Relaxed structures from a DFT study of As on In's site in InAl7N8 (Cm)

They can include metastable forms and reference structures, such as a clean host or a free molecule. Learned potentials proposed many of the starting structures, and made any amorphous part.

A periodic cell (Al28AsIn3N32, charge +2), relaxed in r2SCAN:
64
Lattice="-5.0701 6.3149 5.4776 5.0701 6.3149 -5.4776 -5.1002 6.3149 -5.4806" pbc="T T T"
Al -0.007 11.074 -8.185
N -0.721 9.51 -7.473
Al -2.611 9.489 -7.319
Al -2.526 12.629 -7.302
N -0.598 12.629 -7.285
Al -2.611 15.77 -7.319
As -5.084 6.317 -5.474
N -3.247 6.314 -5.469
Al -0.046 6.315 -5.455
N 1.893 6.315 -5.453
Al -5.088 9.481 -5.489
N -3.161 9.481 -5.459
In -0.015 9.487 -5.483
N 2.119 9.454 -5.461
In -5.098 12.629 -5.479
N -2.983 12.63 -5.474
Al -5.087 15.779 -5.488
N -3.16 15.778 -5.459
Al -0.019 12.629 -5.42
N -5.675 7.798 -4.593
N -5.674 17.463 -4.595
N -0.718 7.772 -4.498
Al -2.584 7.929 -4.51
Al 2.502 7.867 -4.542
N -5.741 10.897 -4.466
Al -2.546 11.067 -4.516
Al -2.546 14.191 -4.516
N -5.741 14.362 -4.467
N -0.662 11.18 -4.415
N -3.187 4.718 -2.712
Al -0.025 4.765 -2.745
N 1.909 4.759 -2.741
Al -5.077 7.871 -2.706
N -3.187 7.911 -2.712
Al -0.026 7.864 -2.745
N 1.909 7.871 -2.74
Al -5.101 11.027 -2.719
N -3.169 11.05 -2.698
Al 0.016 11.03 -2.697
Al -5.101 14.233 -2.72
N -3.169 14.209 -2.698
N -0.711 6.315 -1.962
N -5.791 9.434 -1.995
Al -7.621 12.63 -1.867
Al -2.501 3.155 -1.821
N -0.579 3.167 -1.822
Al -2.592 6.315 -1.819
Al -2.5 9.474 -1.821
N -0.578 9.463 -1.821
N -5.71 12.63 -1.807
Al -2.636 12.63 -1.793
N -0.621 12.629 -1.708
N -3.136 6.315 0.034
In -5.084 9.457 -0.005
N -2.951 9.492 0.016
Al -2.567 11.078 0.935
Al -2.524 4.726 0.954
Al -2.524 7.904 0.954
Al -7.653 11.015 0.968
N -5.788 11.172 0.98
N -5.732 7.764 1.062
N -3.163 4.745 2.77
Al -5.054 7.914 2.781
N -3.163 7.885 2.77

A periodic cell (Al28AsIn3N32), relaxed in r2SCAN:
64
Lattice="-5.0701 6.3149 5.4776 5.0701 6.3149 -5.4776 -5.1002 6.3149 -5.4806" pbc="T T T"
Al -0.031 11.075 -8.235
N -0.72 9.501 -7.48
Al -2.611 9.466 -7.307
Al -2.508 12.63 -7.287
N -0.585 12.63 -7.28
Al -2.611 15.794 -7.307
N 1.788 6.315 -5.45
Al -5.111 9.418 -5.457
In 0.012 9.525 -5.506
N 2.121 9.472 -5.476
In -5.098 12.629 -5.466
N -2.982 12.63 -5.459
Al -5.111 15.841 -5.457
Al -0.306 6.315 -5.442
N -3.157 9.455 -5.448
N -3.157 15.805 -5.448
N -5.81 7.831 -4.559
N -5.811 17.428 -4.56
Al -2.461 7.889 -4.53
Al 2.433 7.851 -4.544
N -5.741 10.887 -4.488
Al -2.542 11.05 -4.516
Al -2.543 14.209 -4.516
N -5.741 14.372 -4.488
N -0.582 7.889 -4.412
N -0.663 11.191 -4.426
Al -5.101 7.87 -2.757
Al -5.075 11.015 -2.754
Al -5.075 14.245 -2.754
N -3.187 4.728 -2.738
Al 0.016 4.736 -2.691
N 1.923 4.756 -2.692
N -3.187 7.902 -2.738
Al 0.016 7.894 -2.691
N 1.923 7.874 -2.692
N -3.169 11.018 -2.714
Al -0.019 11.078 -2.679
N -3.17 14.242 -2.714
N -0.704 6.315 -1.957
N -5.79 9.444 -2.002
N -5.594 12.63 -1.946
N -0.573 3.142 -1.796
Al -2.493 3.167 -1.832
Al -2.595 6.315 -1.839
Al -2.493 9.462 -1.832
N -0.572 9.488 -1.796
Al -7.516 12.63 -1.843
Al -2.716 12.63 -1.782
N -0.785 12.63 -1.775
N -3.13 6.315 0.028
In -5.058 9.419 -0.029
N -2.949 9.472 0.002
N -7.454 12.63 -0.013
Al -5.085 6.315 0.054
Al -7.531 11.056 0.947
Al -2.638 11.093 0.934
Al -2.522 4.724 0.959
Al -2.522 7.906 0.958
N -5.733 7.754 1.051
N -5.652 11.055 1.066
N -3.173 4.763 2.77
Al -5.089 7.867 2.798
N -3.173 7.866 2.77
As -5.059 6.315 5.463

A periodic cell (Al28AsIn3N32, charge +1, atomic moments summing to 0.8 μB), relaxed in r2SCAN:
64
Lattice="-5.0701 6.3149 5.4776 5.0701 6.3149 -5.4776 -5.1002 6.3149 -5.4806" pbc="T T T"
Al -0.008 11.064 -8.199
N -0.72 9.499 -7.466
Al -2.61 9.477 -7.311
Al -2.51 12.63 -7.298
N -0.585 12.63 -7.288
Al -2.61 15.782 -7.311
N 1.893 6.315 -5.455
Al -5.094 9.458 -5.469
N -3.154 9.471 -5.452
In 0.005 9.487 -5.492
N 2.128 9.459 -5.463
In -5.088 12.629 -5.475
N -2.975 12.63 -5.471
Al -5.094 15.801 -5.469
N -3.153 15.788 -5.452
N -2.97 6.315 -5.444
Al -0.045 6.315 -5.446
N -5.713 7.845 -4.551
N -5.714 17.415 -4.551
N -0.657 7.793 -4.474
Al -2.528 7.914 -4.509
Al 2.513 7.867 -4.537
N -5.739 10.904 -4.47
Al -2.54 11.058 -4.52
Al -2.54 14.201 -4.52
N -5.739 14.355 -4.471
N -0.657 11.172 -4.442
N -3.176 4.718 -2.712
Al -0.003 4.756 -2.726
N 1.92 4.757 -2.724
Al -5.078 7.88 -2.721
N -3.176 7.912 -2.712
Al -0.003 7.874 -2.726
N 1.92 7.873 -2.724
Al -5.093 11.025 -2.726
N -3.176 11.035 -2.709
Al -0.001 11.054 -2.708
Al -5.094 14.234 -2.726
N -3.176 14.225 -2.709
N -0.7 6.315 -1.959
N -5.79 9.445 -1.989
Al -2.492 3.155 -1.822
N -0.569 3.158 -1.816
Al -2.586 6.315 -1.823
Al -2.492 9.475 -1.822
N -0.569 9.472 -1.816
Al -7.581 12.63 -1.832
N -5.666 12.63 -1.824
Al -2.649 12.63 -1.812
N -0.723 12.63 -1.844
Al -5.085 6.315 0.048
N -3.131 6.315 0.033
In -5.064 9.458 -0.015
N -2.942 9.486 0.015
As -10.138 12.63 -0.035
Al -2.557 11.077 0.941
Al -2.52 4.728 0.959
N -5.727 7.772 1.035
Al -2.52 7.902 0.959
Al -7.598 11.031 0.969
N -5.727 11.152 1.003
N -3.164 4.756 2.772
Al -5.07 7.891 2.77
N -3.164 7.873 2.773

A periodic cell (Al56AsIn7N64, charge +2), relaxed in r2SCAN:
128
Lattice="-10.1702 -6.3149 -0.003 10.1702 -6.3149 0.003 0.0301 -6.3149 10.9582" pbc="T T T"
In -5.079 -9.459 0.002
N -2.951 -9.49 0.012
N 1.919 -9.475 0.018
N -8.339 -6.315 0.006
Al -5.101 -6.314 0.032
N -3.156 -6.315 0.022
In 0.003 -6.315 0.003
N 2.115 -6.315 0.004
Al 5.027 -6.315 0.034
N 6.987 -6.315 0.026
As 10.164 -6.317 0.014
In -5.079 -3.17 0.002
N 1.92 -3.155 0.018
N -2.951 -3.14 0.013
Al -2.581 -11.078 0.938
N -0.587 -11.145 0.886
Al 7.589 -7.866 0.942
N -0.588 -1.486 0.888
Al 2.507 -11.02 0.971
N -0.655 -8.042 1.006
Al -7.664 -7.924 0.967
Al -2.537 -7.902 0.955
Al 2.545 -7.887 0.958
N -5.8 -7.761 0.992
N 4.424 -7.789 1.013
N -5.799 -4.868 0.993
N 4.424 -4.84 1.013
Al -2.536 -4.728 0.955
Al 2.545 -4.743 0.958
N -0.654 -4.588 1.006
N -3.165 -11.072 2.743
Al -5.111 -7.87 2.745
N -3.191 -7.878 2.749
N 7.005 -7.872 2.746
Al -5.111 -4.76 2.745
N -3.19 -4.752 2.749
Al 0.004 -14.197 2.774
Al 0.004 -11.062 2.773
N 1.895 -11.035 2.761
N -8.275 -7.908 2.758
Al -0.002 -7.915 2.752
N 1.907 -7.911 2.761
Al 5.073 -7.875 2.756
Al 5.073 -4.755 2.756
Al -0.002 -4.714 2.752
N 1.908 -4.718 2.761
N -0.715 -9.494 3.482
N -5.803 -6.315 3.517
N 4.378 -6.315 3.521
N -0.715 -3.135 3.482
Al -2.61 -9.472 3.644
Al 7.561 -9.472 3.646
Al -2.508 -6.315 3.648
Al -2.503 -12.629 3.656
N -0.58 -12.629 3.656
Al 2.489 -12.629 3.663
Al -7.582 -9.48 3.657
N -5.66 -9.47 3.654
Al 2.588 -9.464 3.66
N 4.51 -9.474 3.656
N -0.581 -6.315 3.659
Al 2.488 -6.315 3.653
N -2.96 -12.629 5.48
Al -0.014 -12.629 5.52
N 1.935 -12.63 5.504
N -8.055 -9.472 5.481
Al -5.094 -9.469 5.51
N -3.136 -9.469 5.502
In 0.002 -9.46 5.465
N 2.116 -9.473 5.484
Al 5.076 -9.475 5.513
N 7.034 -9.474 5.504
In -5.067 -6.315 5.47
N -2.952 -6.315 5.482
Al -0.004 -6.314 5.519
N 1.942 -6.315 5.506
In 5.1 -6.315 5.478
In 0.002 -3.168 5.465
Al -2.527 -14.204 6.432
Al 2.563 -14.21 6.43
Al -2.527 -11.055 6.432
Al 7.646 -11.056 6.436
Al -7.608 -11.046 6.421
Al 2.564 -11.05 6.43
Al -2.524 -7.887 6.434
Al 2.562 -7.898 6.424
N -0.647 -14.103 6.487
N -0.647 -11.156 6.487
N -5.733 -10.936 6.491
N 4.445 -10.938 6.493
N -5.726 -8.006 6.49
N 4.438 -8.008 6.494
N -0.642 -7.763 6.532
N -0.642 -4.866 6.532
N -3.175 -14.226 8.245
Al 0.008 -14.184 8.225
N 1.921 -14.19 8.239
Al 5.094 -14.222 8.233
N -8.246 -11.062 8.245
Al 0.008 -11.076 8.225
N 1.921 -11.07 8.239
Al -5.092 -11.033 8.234
N -3.175 -11.032 8.246
Al 5.094 -11.037 8.233
N 1.925 -7.883 8.248
Al 5.078 -7.911 8.237
Al 0.033 -17.346 8.252
N 7.029 -11.048 8.255
N -3.141 -7.896 8.253
Al 0.034 -7.913 8.252
N -0.691 -12.63 9.005
N -5.768 -9.467 9.004
N 4.402 -9.478 9.008
Al -2.483 -15.783 9.128
N -0.56 -15.785 9.141
Al 2.519 -15.772 9.123
Al -7.597 -12.63 9.093
Al -2.579 -12.63 9.122
Al 2.608 -12.63 9.127
N 4.532 -12.63 9.142
Al -2.483 -9.476 9.128
N -0.56 -9.474 9.141
Al 2.519 -9.488 9.123
N -5.69 -12.629 9.166
Al 7.552 -12.629 9.167
N -0.595 -6.315 9.252
Al 0.026 -9.478 10.949
Al 0.026 -15.781 10.95

A periodic cell (Al56AsIn7N64), relaxed in r2SCAN:
128
Lattice="-10.1702 -6.3149 -0.003 10.1702 -6.3149 0.003 0.0301 -6.3149 10.9582" pbc="T T T"
N -2.963 -9.494 0.008
Al -0.043 -9.508 0.023
N 1.901 -9.494 0.033
Al -5.38 -6.315 0.04
N -3.198 -6.315 0.034
In -0.044 -6.315 0.009
N 2.079 -6.315 0.012
Al 4.985 -6.315 0.045
N 6.918 -6.315 0.032
N -2.962 -3.137 0.009
Al -0.042 -3.122 0.023
N 1.901 -3.135 0.033
Al -2.608 -11.083 0.945
N -0.704 -11.111 0.927
Al 7.562 -7.863 0.948
N -0.706 -1.52 0.928
Al 2.618 -11.055 0.955
N -0.683 -8.046 1.012
Al -7.552 -7.889 0.952
Al -2.585 -7.886 0.952
Al 2.51 -7.902 0.957
N 4.385 -7.783 1.022
N 4.385 -4.847 1.023
Al -2.585 -4.745 0.952
Al 2.511 -4.729 0.957
N -0.683 -4.584 1.012
N -5.671 -7.871 1.073
N -5.67 -4.758 1.073
Al -0.012 -14.189 2.734
Al -0.011 -11.071 2.733
N 1.894 -11.042 2.744
N -8.277 -7.902 2.741
N -3.2 -11.073 2.76
Al 5.104 -11.056 2.791
Al -5.066 -7.889 2.788
N -3.16 -7.878 2.789
Al -0.027 -7.922 2.752
N 1.885 -7.915 2.768
Al 5.046 -7.878 2.762
N 6.97 -7.871 2.763
N -3.16 -4.752 2.789
Al 5.046 -4.752 2.762
Al -0.027 -4.708 2.753
N 1.885 -4.714 2.768
N -0.714 -9.507 3.493
N -5.792 -6.315 3.524
N 4.354 -6.315 3.528
N -0.715 -3.123 3.493
Al 2.49 -12.63 3.644
Al -2.515 -12.63 3.656
N -0.592 -12.63 3.66
Al -7.593 -9.466 3.651
N -5.67 -9.477 3.683
Al -2.604 -9.481 3.65
Al 2.577 -9.478 3.654
N 4.5 -9.467 3.686
Al 7.566 -9.463 3.653
Al -2.494 -6.315 3.669
N -0.575 -6.315 3.672
Al 2.466 -6.315 3.654
N -2.967 -12.629 5.487
Al -0.018 -12.629 5.513
N 1.931 -12.629 5.499
In 5.089 -12.63 5.487
N -8.065 -9.473 5.482
Al -5.105 -9.471 5.516
N -3.144 -9.47 5.507
In -0.005 -9.461 5.473
N 2.105 -9.47 5.485
Al 5.065 -9.473 5.519
N 7.026 -9.474 5.51
N -2.966 -6.314 5.498
Al -0.017 -6.314 5.53
N 1.927 -6.314 5.51
In 5.087 -6.315 5.484
In -0.005 -3.168 5.473
Al -2.528 -14.206 6.437
Al 2.539 -14.212 6.436
Al -2.528 -11.053 6.437
Al -7.622 -11.048 6.436
Al 2.54 -11.047 6.436
Al -2.543 -7.888 6.448
Al 2.548 -7.895 6.439
N -0.651 -14.098 6.489
N -0.651 -11.161 6.489
Al 7.627 -11.055 6.45
N -5.744 -10.929 6.484
N 4.42 -10.937 6.496
N -5.75 -8.007 6.493
N 4.426 -8.014 6.487
N -0.66 -7.767 6.531
N -0.661 -4.862 6.531
N -3.157 -14.242 8.238
Al -0.016 -14.189 8.239
N 1.901 -14.197 8.247
Al 5.059 -14.228 8.238
N -8.269 -11.082 8.249
Al -0.016 -11.07 8.239
N 1.901 -11.062 8.247
Al -5.067 -11.028 8.215
N -3.157 -11.017 8.238
Al 5.059 -11.031 8.238
Al 5.104 -7.917 8.218
Al 10.167 -11.075 8.277
N 6.98 -11.037 8.254
N -3.19 -7.907 8.251
Al -0.003 -7.869 8.274
N 1.902 -7.862 8.251
N -5.581 -12.63 9.041
N -0.721 -12.63 9.005
N -5.798 -9.48 8.997
N 4.373 -9.465 9
Al -2.49 -15.792 9.135
N -0.571 -15.797 9.146
Al 2.484 -15.799 9.139
Al -7.503 -12.629 9.12
Al 2.571 -12.629 9.136
N 4.492 -12.63 9.144
Al -2.489 -9.468 9.135
N -0.571 -9.463 9.146
Al 2.485 -9.46 9.139
Al -2.632 -12.63 9.155
Al 7.499 -12.63 9.165
N -0.76 -6.315 9.176
In 5.128 -15.761 10.943
In 5.127 -9.499 10.943
As 0.034 -6.317 10.943
N -7.466 -12.629 10.95

A periodic cell (Al56AsIn7N64, charge +1, atomic moments summing to 0.7 μB), relaxed in r2SCAN:
128
Lattice="-10.1702 -6.3149 -0.003 10.1702 -6.3149 0.003 0.0301 -6.3149 10.9582" pbc="T T T"
N -2.947 -9.491 0.009
Al -0.012 -9.493 0.004
N 1.923 -9.484 0.028
N -8.058 -6.314 0.038
Al -5.096 -6.314 0.039
N -3.141 -6.315 0.031
In -0.004 -6.316 0.003
N 2.111 -6.315 0.009
Al 5.023 -6.315 0.033
N 6.971 -6.316 0.02
N -2.947 -3.14 0.01
Al -0.012 -3.137 0.005
N 1.922 -3.145 0.029
Al -2.574 -11.082 0.937
N -0.63 -11.112 0.92
Al 7.595 -7.864 0.942
N -0.633 -1.52 0.924
Al 2.561 -11.037 0.972
N -0.65 -8.046 1.003
Al -7.609 -7.906 0.969
Al -2.532 -7.904 0.956
Al 2.54 -7.894 0.958
N -5.737 -7.781 1.012
N 4.418 -7.786 1.013
N -5.738 -4.848 1.013
N 4.418 -4.844 1.013
Al -2.532 -4.726 0.956
Al 2.54 -4.735 0.958
N -0.65 -4.585 1.003
N -3.17 -11.075 2.747
Al -0.004 -7.917 2.748
Al -0.003 -4.712 2.748
Al 0.005 -14.195 2.752
Al 0.006 -11.065 2.751
Al 5.081 -11.068 2.761
N 1.906 -11.034 2.763
N -8.265 -7.91 2.76
Al -5.089 -7.876 2.758
N -3.174 -7.877 2.759
N 1.906 -7.912 2.765
Al 5.072 -7.875 2.754
N 6.999 -7.87 2.751
N -3.175 -4.753 2.759
Al 5.073 -4.754 2.754
N 1.907 -4.717 2.766
N -0.708 -9.499 3.481
N -5.79 -6.315 3.521
N 4.38 -6.315 3.523
N -0.708 -3.132 3.482
Al -2.601 -9.476 3.639
Al 7.569 -9.469 3.643
Al -2.493 -6.315 3.649
Al -2.497 -12.63 3.654
N -0.573 -12.629 3.659
Al 2.497 -12.63 3.657
Al -7.576 -9.476 3.655
N -5.654 -9.474 3.662
Al 2.594 -9.468 3.658
N 4.515 -9.47 3.665
N -0.571 -6.315 3.654
Al 2.49 -6.315 3.653
N -2.953 -12.63 5.481
Al -0.008 -12.629 5.518
N 1.942 -12.63 5.503
N -8.049 -9.477 5.482
Al -5.094 -9.475 5.514
N -3.136 -9.472 5.495
In 0.008 -9.468 5.462
N 2.121 -9.468 5.484
Al 5.076 -9.469 5.517
N 7.033 -9.473 5.499
In -5.068 -6.315 5.478
N -2.955 -6.315 5.479
Al -0.009 -6.315 5.513
N 1.939 -6.315 5.505
In 5.102 -6.315 5.48
In 0.008 -3.162 5.463
Al -2.526 -14.207 6.432
Al 2.557 -14.213 6.433
Al -7.613 -11.052 6.432
Al -2.526 -11.052 6.432
Al 7.64 -11.055 6.434
Al 2.557 -11.046 6.433
Al -2.53 -7.89 6.431
Al 2.557 -7.893 6.436
N -0.646 -14.099 6.489
N -0.646 -11.16 6.489
N -5.734 -10.938 6.496
N 4.437 -10.934 6.492
N -5.734 -8.01 6.489
N 4.435 -8.006 6.5
N -0.648 -7.771 6.509
N -0.649 -4.859 6.509
N -3.163 -14.226 8.244
Al 0.007 -14.189 8.23
N 1.92 -14.196 8.243
Al 5.079 -14.229 8.233
Al 0.007 -11.07 8.23
N 1.92 -11.063 8.243
Al 10.177 -11.059 8.247
Al -5.079 -11.035 8.236
N -3.163 -11.034 8.244
Al 5.079 -11.03 8.233
N 7.001 -11.033 8.244
N -3.17 -7.911 8.24
Al 0.007 -7.885 8.244
Al 5.091 -7.91 8.239
N -8.258 -11.077 8.25
N 1.912 -7.867 8.253
N -0.691 -12.63 9.002
N -5.779 -9.475 9.005
N 4.391 -9.469 9.008
Al -2.483 -15.788 9.127
N -0.56 -15.793 9.138
Al 2.506 -15.789 9.131
Al -7.563 -12.63 9.134
Al -2.579 -12.63 9.132
Al 2.597 -12.63 9.131
N 4.519 -12.63 9.139
Al 7.523 -12.63 9.14
Al -2.483 -9.472 9.127
N -0.56 -9.466 9.138
Al 2.505 -9.47 9.132
N -0.724 -6.314 9.11
N -5.649 -12.63 9.152
As 0.038 -6.318 10.921
In -5.041 -15.79 10.954
In -5.041 -9.471 10.954

A periodic cell (Al28AsIn3N32, charge +2), relaxed in HSE06:
64
Lattice="-5.0701 6.3149 5.4776 5.0701 6.3149 -5.4776 -5.1002 6.3149 -5.4806" pbc="T T T"
As -0.034 12.626 -10.94
Al -0.007 11.076 -8.187
N -0.715 9.512 -7.47
Al -2.607 9.492 -7.322
Al -2.52 12.63 -7.304
N -0.591 12.63 -7.279
Al -2.608 15.768 -7.322
N -3.278 6.316 -5.469
Al -0.054 6.315 -5.456
N 1.886 6.315 -5.453
N 2.114 9.449 -5.462
Al -5.089 9.48 -5.487
N -3.16 9.482 -5.463
In -0.013 9.486 -5.485
In -5.094 12.631 -5.475
N -2.982 12.63 -5.476
Al -5.09 15.779 -5.488
N -3.161 15.778 -5.463
Al -0.017 12.63 -5.413
N -5.667 7.794 -4.6
N -5.669 17.462 -4.597
N -0.721 7.777 -4.502
Al -2.589 7.927 -4.513
Al 2.509 7.862 -4.545
N -5.742 10.902 -4.471
Al -2.548 11.068 -4.514
Al -2.549 14.192 -4.514
N -5.742 14.358 -4.47
N -0.661 11.174 -4.417
Al -0.027 4.766 -2.751
N -3.185 4.72 -2.712
N 1.908 4.762 -2.743
Al -5.078 7.869 -2.711
N -3.185 7.91 -2.713
Al -0.026 7.863 -2.75
N 1.909 7.869 -2.745
Al -5.1 11.025 -2.723
Al 0.013 11.033 -2.694
N -3.167 11.053 -2.694
Al -5.1 14.234 -2.723
N -3.167 14.206 -2.694
N -0.705 6.315 -1.958
N -5.786 9.433 -1.993
Al -7.62 12.63 -1.859
Al -2.499 3.154 -1.821
N -0.575 3.168 -1.822
Al -2.589 6.315 -1.816
Al -2.5 9.476 -1.82
N -0.576 9.461 -1.823
N -5.709 12.63 -1.811
Al -2.626 12.63 -1.788
N -0.606 12.631 -1.693
N -3.133 6.315 0.037
In -5.085 9.458 -0.008
N -2.957 9.495 0.016
Al -2.563 11.081 0.934
Al -2.526 4.721 0.954
Al -2.527 7.908 0.954
Al -7.661 11.019 0.964
N -5.793 11.168 0.975
N -5.732 7.771 1.06
N -3.163 4.746 2.773
Al -5.057 7.912 2.781
N -3.163 7.884 2.773

A periodic cell (Al28AsIn3N32, charge +1, net moment 1 μB), relaxed in HSE06:
64
Lattice="-5.0701 6.3149 5.4776 5.0701 6.3149 -5.4776 -5.1002 6.3149 -5.4806" pbc="T T T"
Al -0.01 11.072 -8.209
N -0.714 9.506 -7.467
Al -2.606 9.481 -7.313
Al -2.507 12.63 -7.297
N -0.581 12.63 -7.281
Al -2.606 15.778 -7.313
N 1.885 6.315 -5.454
Al -5.093 9.453 -5.468
N -3.152 9.472 -5.453
In 0.008 9.492 -5.496
N 2.126 9.457 -5.462
In -5.088 12.63 -5.473
N -2.977 12.63 -5.469
Al -5.093 15.806 -5.468
N -3.152 15.788 -5.454
N -2.969 6.315 -5.443
Al -0.057 6.315 -5.444
N -5.71 7.826 -4.567
N -5.71 17.433 -4.567
N -0.658 7.802 -4.476
Al -2.532 7.911 -4.51
Al 2.514 7.865 -4.537
N -5.738 10.904 -4.476
Al -2.541 11.059 -4.516
Al -2.541 14.201 -4.517
N -5.738 14.355 -4.476
N -0.655 11.168 -4.44
N -3.176 4.718 -2.711
Al -0.005 4.756 -2.729
N 1.919 4.76 -2.724
Al -5.08 7.872 -2.732
N -3.176 7.912 -2.711
Al -0.005 7.873 -2.729
N 1.919 7.87 -2.724
Al -5.095 11.02 -2.73
N -3.177 11.034 -2.706
Al -0.003 11.059 -2.702
Al -5.095 14.239 -2.73
N -3.177 14.225 -2.706
N -0.698 6.315 -1.955
N -5.784 9.438 -1.99
Al -2.491 3.156 -1.821
N -0.567 3.157 -1.815
Al -2.587 6.315 -1.821
Al -2.491 9.473 -1.821
N -0.567 9.473 -1.815
Al -7.577 12.63 -1.829
N -5.661 12.63 -1.828
Al -2.65 12.63 -1.81
N -0.725 12.63 -1.826
N -3.129 6.315 0.035
In -5.062 9.453 -0.018
N -2.944 9.488 0.016
Al -5.084 6.315 0.055
Al -2.556 11.08 0.941
Al -2.522 4.726 0.961
N -5.726 7.776 1.038
Al -2.522 7.903 0.961
Al -7.602 11.034 0.968
N -5.728 11.143 1.001
N -3.163 4.755 2.777
Al -5.073 7.885 2.775
N -3.163 7.875 2.777
As -5.041 6.314 5.446

A periodic cell (Al28AsIn3N32), relaxed in HSE06:
64
Lattice="-5.0701 6.3149 5.4776 5.0701 6.3149 -5.4776 -5.1002 6.3149 -5.4806" pbc="T T T"
Al -0.035 11.074 -8.237
N -0.718 9.502 -7.475
Al -2.612 9.465 -7.307
Al -2.51 12.63 -7.287
N -0.586 12.63 -7.28
Al -2.612 15.795 -7.307
N 1.791 6.315 -5.45
Al -5.113 9.416 -5.457
In 0.012 9.524 -5.505
N 2.117 9.473 -5.476
In -5.098 12.63 -5.466
N -2.987 12.63 -5.459
Al -5.113 15.843 -5.457
Al -0.313 6.315 -5.441
N -3.159 9.454 -5.449
N -3.159 15.806 -5.449
N -5.803 7.816 -4.569
N -5.803 17.444 -4.569
Al -2.464 7.889 -4.53
Al 2.435 7.85 -4.547
N -5.739 10.889 -4.49
Al -2.543 11.05 -4.517
Al -2.543 14.21 -4.517
N -5.739 14.37 -4.49
N -0.583 7.894 -4.413
N -0.661 11.187 -4.428
Al -5.105 7.87 -2.759
Al -5.075 11.014 -2.753
Al -5.075 14.245 -2.753
N -3.19 4.729 -2.738
Al 0.017 4.737 -2.693
N 1.927 4.755 -2.693
N -3.19 7.901 -2.738
Al 0.017 7.892 -2.693
N 1.926 7.875 -2.693
N -3.166 11.018 -2.715
Al -0.02 11.079 -2.678
N -3.166 14.241 -2.715
N -0.702 6.315 -1.952
N -5.788 9.443 -1.997
N -5.595 12.63 -1.949
N -0.572 3.143 -1.796
Al -2.494 3.168 -1.831
Al -2.595 6.315 -1.839
Al -2.494 9.462 -1.831
N -0.572 9.487 -1.796
Al -7.517 12.63 -1.844
Al -2.713 12.63 -1.779
N -0.774 12.63 -1.754
N -3.13 6.315 0.027
In -5.058 9.421 -0.027
N -2.953 9.471 0.002
N -7.447 12.63 -0.013
Al -5.085 6.315 0.055
Al -7.534 11.056 0.948
Al -2.635 11.095 0.931
Al -2.522 4.724 0.959
Al -2.522 7.905 0.959
N -5.731 7.757 1.05
N -5.654 11.051 1.065
N -3.173 4.763 2.77
Al -5.09 7.866 2.8
N -3.173 7.867 2.77
As -5.071 6.315 5.464

A periodic cell (Al28AsIn3N32, charge +2), relaxed in DD-RSH-CAM:
64
Lattice="-5.0701 6.3149 5.4776 5.0701 6.3149 -5.4776 -5.1002 6.3149 -5.4806" pbc="T T T"
Al -0.008 11.076 -8.188
N -0.718 9.514 -7.472
Al -2.608 9.492 -7.322
Al -2.525 12.63 -7.301
N -0.596 12.63 -7.283
Al -2.608 15.768 -7.322
As -5.089 6.316 -5.471
N -3.271 6.314 -5.467
Al -0.051 6.315 -5.454
N 1.892 6.315 -5.452
Al -5.088 9.476 -5.488
N -3.159 9.482 -5.46
In -0.017 9.486 -5.484
N 2.114 9.451 -5.461
In -5.097 12.63 -5.476
N -2.984 12.63 -5.472
Al -5.088 15.783 -5.488
N -3.159 15.777 -5.46
Al -0.019 12.63 -5.413
N -5.667 7.783 -4.603
N -5.666 17.477 -4.604
N -0.72 7.774 -4.501
Al -2.587 7.927 -4.511
Al 2.507 7.866 -4.544
N -5.739 10.896 -4.471
Al -2.543 11.07 -4.513
Al -2.543 14.19 -4.513
N -5.739 14.363 -4.471
N -0.659 11.177 -4.414
N -3.188 4.719 -2.714
Al -0.029 4.768 -2.748
N 1.909 4.761 -2.744
Al -5.078 7.868 -2.711
N -3.188 7.911 -2.713
Al -0.029 7.862 -2.748
N 1.908 7.869 -2.744
Al -5.104 11.023 -2.723
Al 0.015 11.032 -2.693
N -3.169 11.052 -2.696
Al -5.104 14.236 -2.723
N -3.169 14.208 -2.696
N -0.707 6.315 -1.959
N -5.788 9.431 -1.995
Al -7.626 12.63 -1.864
Al -2.501 3.154 -1.819
N -0.578 3.168 -1.822
Al -2.589 6.315 -1.82
Al -2.501 9.476 -1.82
N -0.578 9.462 -1.821
N -5.714 12.63 -1.808
Al -2.634 12.63 -1.79
N -0.609 12.629 -1.687
N -3.133 6.315 0.034
In -5.087 9.458 -0.006
N -2.955 9.494 0.017
Al -2.563 11.079 0.933
Al -2.521 4.722 0.953
Al -2.521 7.908 0.953
Al -7.656 11.017 0.966
N -5.79 11.17 0.977
N -5.729 7.767 1.065
N -3.163 4.744 2.77
Al -5.055 7.912 2.786
N -3.163 7.886 2.77
